Relaxed structures: C2/m NbAs2(20-1) on Fm-3m TbAs(100)

6 cells of NbAs2(20-1) on 8 of TbAs(100), with [132] along [011]; the film is strained by +1.2% and −4.3% in the plane and +1.2% along its normal. The learned potential PET-MAD placed the film on the substrate, for up to three pairs of terminations. DFT then relaxed up to 6 Å on each side of the interface, with the rest of the substrate held and the rest of the film rigid, and the same atoms of each slab alone.

The interface (104 As, 36 Nb and 32 Tb atoms), relaxed in r2SCAN+rVV10:
172
Lattice="-8.2364 0 0 -4.1182 -16.4728 0 0 0 38.4" pbc="T T F"
As -8.237 -16.468 7.61
As -4.119 -16.468 7.61
As -8.237 -12.35 7.61
As -4.119 -12.35 7.61
As -8.237 -8.232 7.61
As -4.119 -8.232 7.61
As -8.237 -4.114 7.61
As -4.119 -4.114 7.61
Tb -10.298 -14.408 7.75
Tb -6.18 -14.408 7.75
Tb -10.298 -10.29 7.75
Tb -6.18 -10.29 7.75
Tb -6.18 -6.171 7.75
Tb -2.062 -6.171 7.75
Tb -6.18 -2.053 7.75
Tb -2.062 -2.053 7.75
Tb -8.237 -16.469 10.543
Tb -4.119 -16.469 10.543
Tb -8.237 -12.351 10.543
Tb -4.119 -12.351 10.543
Tb -8.237 -8.233 10.543
Tb -4.119 -8.233 10.543
Tb -8.237 -4.115 10.543
Tb -4.119 -4.115 10.543
As -10.298 -14.411 10.572
As -6.18 -14.411 10.572
As -10.298 -10.292 10.572
As -6.18 -10.292 10.572
As -6.18 -6.174 10.572
As -2.062 -6.174 10.572
As -6.18 -2.056 10.572
As -2.062 -2.056 10.572
Tb -10.293 -14.433 13.441
Tb -6.168 -10.303 13.441
As -8.226 -8.265 13.41
As -4.118 -8.224 13.423
Tb -6.178 -6.182 13.422
As -4.104 -4.146 13.416
Tb -2.026 -2.04 13.43
As -4.105 -0.006 13.411
Tb -6.18 -14.424 13.493
As -4.12 -12.386 13.486
As -8.234 -12.343 13.472
Tb -10.309 -10.304 13.464
Tb -2.034 -6.19 13.462
As -8.218 -4.103 13.479
Tb -6.166 -2.057 13.47
As -8.225 0 13.48
Tb -8.242 -8.266 16.24
Tb -3.998 -4.14 16.218
As -10.287 -14.5 16.332
Tb -4.106 -8.232 16.298
As -2.021 -2.054 16.348
As -5.995 -2.047 16.346
Tb -4.082 -0.019 16.262
As -6.302 -14.459 16.393
Tb -8.365 -12.375 16.377
Tb -4.136 -12.397 16.389
As -10.425 -10.258 16.364
As -6.183 -10.292 16.357
As -6.136 -6.2 16.372
As -1.911 -6.242 16.372
Tb -8.195 -4.09 16.412
Tb -8.218 -0.022 16.442
As -7.643 -1.74 18.745
As -9.634 -15.279 18.753
As -4.476 -14.784 18.81
As -10.685 -12.202 18.834
As -5.475 -9.939 18.775
As -8.67 -9.382 18.835
As -6.723 -6.515 18.818
As -2.578 -1.175 18.772
As -3.516 -7.098 18.905
As -1.463 -4.308 18.928
As -4.632 -3.978 18.927
As -7.435 -12.473 19.012
Nb -7.041 -14.99 19.479
Nb -5.146 -1.41 19.464
Nb -2.957 -9.612 19.55
Nb -9.239 -6.824 19.564
Nb -4.941 -12.348 19.72
Nb -7.182 -4.064 19.727
Nb -6.995 -8.553 20.689
Nb -0.844 -0.306 20.675
Nb -11.056 -14.066 20.77
Nb -9.046 -11.251 20.759
Nb -4.992 -5.814 20.772
Nb -2.949 -3.027 20.751
As -8.52 -13.781 21.293
As -4.453 -8.329 21.28
As -2.458 -5.559 21.346
As -6.533 -0.119 21.293
As -6.527 -11.048 21.368
As -8.659 -2.793 21.378
As -3.427 -0.432 21.424
As -9.566 -8.684 21.535
As -7.552 -5.998 21.54
As -5.421 -14.246 21.557
As -3.33 -11.452 21.577
As -5.486 -3.206 21.568
As -1.026 -0.143 23.447
As -11.296 -13.885 23.473
As -9.243 -11.125 23.477
As -7.194 -8.391 23.454
As -5.134 -5.638 23.476
As -3.077 -2.885 23.474
As -8.145 -14.255 23.663
As -6.086 -11.509 23.663
As -4.027 -8.764 23.663
As -1.968 -6.019 23.663
As -8.145 -3.273 23.663
As -6.086 -0.528 23.663
Nb -5.616 -14.05 24.277
Nb -3.557 -11.305 24.277
Nb -9.734 -8.56 24.277
Nb -7.675 -5.814 24.277
Nb -5.616 -3.069 24.277
Nb -3.557 -0.323 24.277
Nb -11.728 -15.75 25.419
Nb -9.669 -13.004 25.419
Nb -7.61 -10.259 25.419
Nb -5.551 -7.513 25.419
Nb -3.492 -4.768 25.419
Nb -1.433 -2.022 25.419
As -9.2 -15.547 26.032
As -7.141 -12.802 26.032
As -5.082 -10.056 26.032
As -3.023 -7.311 26.032
As -9.2 -4.566 26.032
As -7.141 -1.82 26.032
As -6.021 -15.932 26.241
As -3.962 -13.186 26.241
As -10.139 -10.441 26.241
As -8.08 -7.695 26.241
As -6.021 -4.95 26.241
As -3.962 -2.204 26.241
As -11.871 -15.595 28.152
As -9.812 -12.849 28.152
As -7.753 -10.104 28.152
As -5.694 -7.358 28.152
As -3.634 -4.613 28.152
As -1.575 -1.867 28.152
As -8.729 -15.971 28.34
As -6.67 -13.225 28.34
As -4.611 -10.48 28.34
As -2.552 -7.734 28.34
As -8.729 -4.989 28.34
As -6.67 -2.244 28.34
Nb -6.197 -15.755 28.948
Nb -4.138 -13.01 28.948
Nb -10.316 -10.264 28.948
Nb -8.256 -7.519 28.948
Nb -6.197 -4.773 28.948
Nb -4.138 -2.028 28.948
Nb -10.194 -14.734 30.102
Nb -8.135 -11.989 30.102
Nb -6.076 -9.243 30.102
Nb -4.017 -6.498 30.102
Nb -1.957 -3.752 30.102
Nb -8.135 -1.007 30.102
As -7.681 -14.478 30.766
As -5.621 -11.732 30.766
As -3.562 -8.987 30.766
As -9.74 -6.241 30.766
As -7.68 -3.496 30.766
As -5.621 -0.75 30.766
As -4.487 -14.933 30.862
As -10.664 -12.188 30.862
As -8.605 -9.442 30.862
As -6.546 -6.697 30.862
As -4.487 -3.951 30.862
As -2.428 -1.206 30.862

The strained slab of C2/m NbAs2(20-1) alone (72 As and 36 Nb atoms), relaxed in r2SCAN+rVV10:
108
Lattice="-8.2364 0 0 -4.1182 -16.4728 0 0 0 25.6" pbc="T T F"
As -9.6 -15.362 6.829
As -4.517 -14.921 6.781
As -7.541 -12.617 6.827
As -10.696 -12.175 6.782
As -5.482 -9.871 6.827
As -8.636 -9.429 6.782
As -3.422 -7.125 6.828
As -6.576 -6.683 6.781
As -1.363 -4.38 6.828
As -4.516 -3.938 6.781
As -7.54 -1.634 6.829
As -2.458 -1.193 6.781
Nb -7.09 -15.092 7.545
Nb -5.032 -12.346 7.545
Nb -2.973 -9.6 7.545
Nb -9.149 -6.854 7.545
Nb -7.09 -4.109 7.545
Nb -5.031 -1.364 7.545
Nb -11.098 -14.05 8.706
Nb -9.038 -11.305 8.705
Nb -6.979 -8.559 8.705
Nb -4.92 -5.814 8.706
Nb -2.861 -3.068 8.706
Nb -0.802 -0.323 8.706
As -8.563 -13.823 9.27
As -6.504 -11.078 9.27
As -4.444 -8.332 9.27
As -2.385 -5.587 9.27
As -8.563 -2.841 9.27
As -6.504 -0.096 9.27
As -5.427 -14.219 9.466
As -3.368 -11.473 9.466
As -9.545 -8.728 9.466
As -7.486 -5.982 9.466
As -5.427 -3.237 9.466
As -3.368 -0.492 9.467
As -11.27 -13.894 11.427
As -9.211 -11.149 11.427
As -7.152 -8.403 11.427
As -5.093 -5.658 11.427
As -3.034 -2.912 11.427
As -0.974 -0.167 11.427
As -8.104 -14.272 11.621
As -6.045 -11.527 11.621
As -3.986 -8.781 11.621
As -1.927 -6.036 11.621
As -8.104 -3.291 11.621
As -6.045 -0.545 11.621
Nb -5.575 -14.068 12.235
Nb -3.516 -11.323 12.235
Nb -9.693 -8.577 12.235
Nb -7.634 -5.832 12.235
Nb -5.575 -3.086 12.235
Nb -3.516 -0.341 12.235
Nb -11.687 -15.767 13.377
Nb -9.628 -13.022 13.377
Nb -7.569 -10.276 13.377
Nb -5.51 -7.531 13.377
Nb -3.451 -4.785 13.377
Nb -1.392 -2.04 13.377
As -9.159 -15.565 13.99
As -7.1 -12.819 13.99
As -5.041 -10.074 13.99
As -2.982 -7.329 13.99
As -9.159 -4.583 13.99
As -7.1 -1.838 13.99
As -5.98 -15.949 14.199
As -3.921 -13.204 14.199
As -10.098 -10.458 14.199
As -8.039 -7.713 14.199
As -5.98 -4.967 14.199
As -3.921 -2.222 14.199
As -11.83 -15.612 16.11
As -9.771 -12.867 16.11
As -7.711 -10.121 16.11
As -5.652 -7.376 16.11
As -3.593 -4.63 16.11
As -1.534 -1.885 16.11
As -8.688 -15.988 16.298
As -6.629 -13.243 16.298
As -4.57 -10.497 16.298
As -2.511 -7.752 16.298
As -8.688 -5.006 16.298
As -6.629 -2.261 16.298
Nb -6.156 -15.773 16.906
Nb -4.097 -13.027 16.906
Nb -10.274 -10.282 16.906
Nb -8.215 -7.536 16.906
Nb -6.156 -4.791 16.906
Nb -4.097 -2.046 16.906
Nb -10.153 -14.752 18.06
Nb -8.094 -12.006 18.06
Nb -6.035 -9.261 18.06
Nb -3.975 -6.515 18.06
Nb -1.916 -3.77 18.06
Nb -8.094 -1.024 18.06
As -7.639 -14.495 18.724
As -5.58 -11.75 18.724
As -3.521 -9.004 18.724
As -9.698 -6.259 18.724
As -7.639 -3.513 18.724
As -5.58 -0.768 18.724
As -4.446 -14.951 18.82
As -10.623 -12.205 18.82
As -8.564 -9.46 18.82
As -6.505 -6.714 18.82
As -4.446 -3.969 18.82
As -2.386 -1.223 18.82
